Relaxed crystal structures

CaSiAs2 (Pna21), relaxed in r2SCAN:
{"group": "Pna2_1", "cell": {"a": 6.198, "b": 10.061, "c": 6.225}, "sites": [["Ca", "4a", 0.4815, 0.1234, 0.5], ["Si", "4a", 0.0608, 0.1261, 0.0748], ["As", "4a", -0.0008, 0.0912, 0.444], ["As", "4a", 0.4261, 0.1623, 0.9877]]}

KSiAsTe (Pca21), relaxed in r2SCAN:
{"group": "Pca2_1", "cell": {"a": 6.947, "b": 10.972, "c": 6.583}, "sites": [["K", "4a", -0.012, 0.3695, 0.37], ["Si", "4a", 0.0968, 0.0883, -0.0595], ["As", "4a", 0.0809, 0.08, 0.3116], ["Te", "4a", 1.0051, 0.3037, 0.8675]]}

RbLiSi2Te3 (R3c), relaxed in r2SCAN:
{"group": "R3c", "cell": {"a": 7.112, "c": 32.401}, "sites": [["Rb", "6a", 0, 0, 0.08], ["Li", "6a", 0, 0, 0.4634], ["Si", "6a", 0, 0, 0.2127], ["Si", "6a", 0, 0, 0.3759], ["Te", "18b", 0.3738, 0.0004, 0.0014]]}

Cs3LiSi4As4Te4 (R3m), relaxed in r2SCAN:
{"group": "R3m", "cell": {"a": 11.767, "c": 19.676}, "sites": [["Cs", "9b", -0.1726, 0.1726, 0.168], ["Li", "3a", 0, 0, 0.6294], ["Si", "3a", 0, 0, 0.1092], ["Si", "9b", -0.0882, 0.0882, -0.0168], ["As", "3a", 0, 0, -0.0984], ["As", "9b", 0.1059, -0.1059, 0.0518], ["Te", "3a", 0, 0, 0.2328], ["Te", "9b", -0.1957, 0.1957, -0.0715]]}

Cs3KSi4As4Te4 (P-43m), relaxed in r2SCAN:
{"group": "P-43m", "cell": {"a": 9.212}, "sites": [["Cs", "3c", 0, 0.5, 0.5], ["K", "1a", 0, 0, 0], ["Si", "4e", 0.3821, 0.3821, 0.3821], ["As", "4e", 0.6424, 0.6424, 0.6424], ["Te", "4e", 0.2302, 0.2302, 0.2302]]}

NaSnSi2As3 (P63), relaxed in r2SCAN:
{"group": "P6_3", "cell": {"a": 6.686, "c": 8.335}, "sites": [["Na", "2b", "1/3", "2/3", 0.75], ["Sn", "2a", 0, 0, 0.2024], ["Si", "2b", "1/3", "2/3", 0.1162], ["Si", "2b", "1/3", "2/3", 0.41], ["As", "6c", 0.3252, -0.0145, -0.0094]]}

NaGeSi2As3 (P63), relaxed in r2SCAN:
{"group": "P6_3", "cell": {"a": 6.516, "c": 8.401}, "sites": [["Na", "2b", "1/3", "2/3", 0.75], ["Ge", "2a", 0, 0, 0.1686], ["Si", "2b", "1/3", "2/3", 0.1262], ["Si", "2b", "1/3", "2/3", 0.4166], ["As", "6c", 0.3091, -0.0235, -0.011]]}

CsLiSi2Te3 (R3c), relaxed in r2SCAN:
{"group": "R3c", "cell": {"a": 7.097, "c": 34.483}, "sites": [["Cs", "6a", 0, 0, 0.0776], ["Li", "6a", 0, 0, 0.4629], ["Si", "6a", 0, 0, 0.2065], ["Si", "6a", 0, 0, 0.3723], ["Te", "18b", 0.3749, -0.0024, -0.0013]]}

CsLiSi2Te3 (R3), relaxed in PBEsol:
{"group": "R3", "cell": {"a": 7.013, "c": 16.742}, "sites": [["Cs", "3a", 0, 0, 0.157], ["Li", "3a", 0, 0, 0.9271], ["Si", "3a", 0, 0, 0.4193], ["Si", "3a", 0, 0, 0.7498], ["Te", "9b", 0.3784, 0.0019, -0.0006]]}

CaZn2Si4As6 (P3), relaxed in r2SCAN:
{"group": "P3", "cell": {"a": 6.671, "c": 8.218}, "sites": [["Ca", "1b", "1/3", "2/3", 0.757], ["Zn", "1a", 0, 0, 0.0774], ["Zn", "1a", 0, 0, 0.5718], ["Si", "1b", "1/3", "2/3", 0.1339], ["Si", "1b", "1/3", "2/3", 0.4173], ["Si", "1c", "2/3", "1/3", 0.6311], ["Si", "1c", "2/3", "1/3", 0.9371], ["As", "3d", 0.3318, -0.019, 0.0017], ["As", "3d", -0.3324, 0.0212, 0.492]]}

CaMg2Si4As6 (P312), relaxed in PBEsol:
{"group": "P312", "cell": {"a": 6.483, "c": 7.856}, "sites": [["Ca", "1a", 0, 0, 0], ["Mg", "1c", "1/3", "2/3", 0], ["Mg", "1d", "1/3", "2/3", 0.5], ["Si", "2g", 0, 0, 0.3537], ["Si", "2i", "2/3", "1/3", 0.1578], ["As", "6l", 0.0282, 0.3605, 0.748]]}

CaZn2Si4As6 (P312), relaxed in PBEsol:
{"group": "P312", "cell": {"a": 6.396, "c": 7.743}, "sites": [["Ca", "1a", 0, 0, 0], ["Zn", "1c", "1/3", "2/3", 0], ["Zn", "1d", "1/3", "2/3", 0.5], ["Si", "2g", 0, 0, 0.3533], ["Si", "2i", "2/3", "1/3", 0.1589], ["As", "6l", 0.0395, 0.3735, 0.7458]]}
